Relaxed structures: R-3c AlF3(01-12) on P42/mnm CoF2(100)

2 cells of AlF3(01-12) on 3 of CoF2(100), with [2-1-10] along [010]; the film is strained by −3.4% and −4.6% in the plane and −1.2% along its normal. The learned potential PET-MAD placed the film on the substrate, for up to three pairs of terminations. DFT then relaxed up to 6 Å on each side of the interface, with the rest of the substrate held and the rest of the film rigid, and the same atoms of each slab alone.

The strained slab of R-3c AlF3(01-12) alone (24 Al and 72 F atoms), relaxed in r2SCAN+rVV10:
96
Lattice="0 4.6316 0 -9.5367 0 0 0 0 34.56" pbc="T T F"
F -6.396 0.677 6.99
F -1.588 0.684 6.981
F -9.495 2.266 8.196
F -4.733 2.255 8.197
F -7.147 2.818 8.262
F -2.381 2.814 8.251
Al -6.222 1.29 8.529
Al -1.444 1.293 8.523
Al -8.57 3.571 8.895
Al -3.804 3.564 8.889
F -2.947 0.446 9.108
F -7.723 0.455 9.132
F -5.26 4.486 9.09
F -0.491 4.49 9.101
F -6.061 1.831 10.374
F -1.278 1.82 10.371
F -8.431 2.977 10.515
F -3.67 2.981 10.511
F -9.162 0.438 11.714
F -4.394 0.438 11.711
F -6.785 4.433 11.715
F -2.019 4.437 11.712
Al -5.895 1.291 12.102
Al -1.127 1.293 12.103
Al -8.273 3.605 12.197
Al -3.505 3.604 12.196
F -7.382 2.121 12.588
F -2.62 2.115 12.588
F -5.012 2.763 12.583
F -0.238 2.76 12.588
F -5.729 0.747 13.866
F -0.961 0.747 13.866
F -8.1 4.183 13.865
F -3.332 4.183 13.865
F -8.903 2.153 15.15
F -4.135 2.153 15.15
F -6.516 2.777 15.158
F -1.747 2.777 15.158
Al -5.627 1.305 15.574
Al -0.859 1.305 15.574
Al -8.011 3.621 15.573
Al -3.243 3.621 15.573
F -7.12 0.459 15.997
F -2.352 0.459 15.997
F -9.506 4.467 15.993
F -4.737 4.467 15.993
F -5.527 1.867 17.281
F -0.759 1.867 17.281
F -7.925 3.062 17.282
F -3.156 3.062 17.282
F -8.711 0.461 18.574
F -3.943 0.461 18.574
F -6.33 4.469 18.566
F -1.562 4.469 18.566
Al -5.438 1.306 18.989
Al -0.67 1.306 18.989
Al -7.823 3.621 18.99
Al -3.054 3.621 18.99
F -6.933 2.151 19.409
F -2.164 2.151 19.409
F -9.316 2.775 19.412
F -4.547 2.775 19.412
F -5.352 0.747 20.698
F -0.583 0.747 20.698
F -7.723 4.183 20.697
F -2.954 4.183 20.697
F -8.526 2.153 21.982
F -3.757 2.153 21.982
F -6.138 2.777 21.99
F -1.37 2.777 21.99
Al -5.246 1.296 22.376
Al -0.478 1.296 22.376
Al -7.622 3.611 22.465
Al -2.853 3.611 22.465
F -6.735 0.471 22.859
F -1.966 0.471 22.859
F -9.122 4.465 22.858
F -4.354 4.465 22.858
F -5.085 1.924 24.058
F -0.316 1.924 24.058
F -7.471 3.077 24.201
F -2.703 3.077 24.201
F -8.26 0.409 25.488
F -3.491 0.409 25.488
F -5.801 4.449 25.453
F -1.032 4.449 25.453
Al -4.949 1.333 25.678
Al -0.181 1.333 25.678
Al -7.3 3.606 26.056
Al -2.531 3.606 26.056
F -6.369 2.078 26.33
F -1.601 2.078 26.33
F -8.785 2.635 26.382
F -4.017 2.635 26.382
F -7.127 4.213 27.604
F -2.358 4.213 27.604
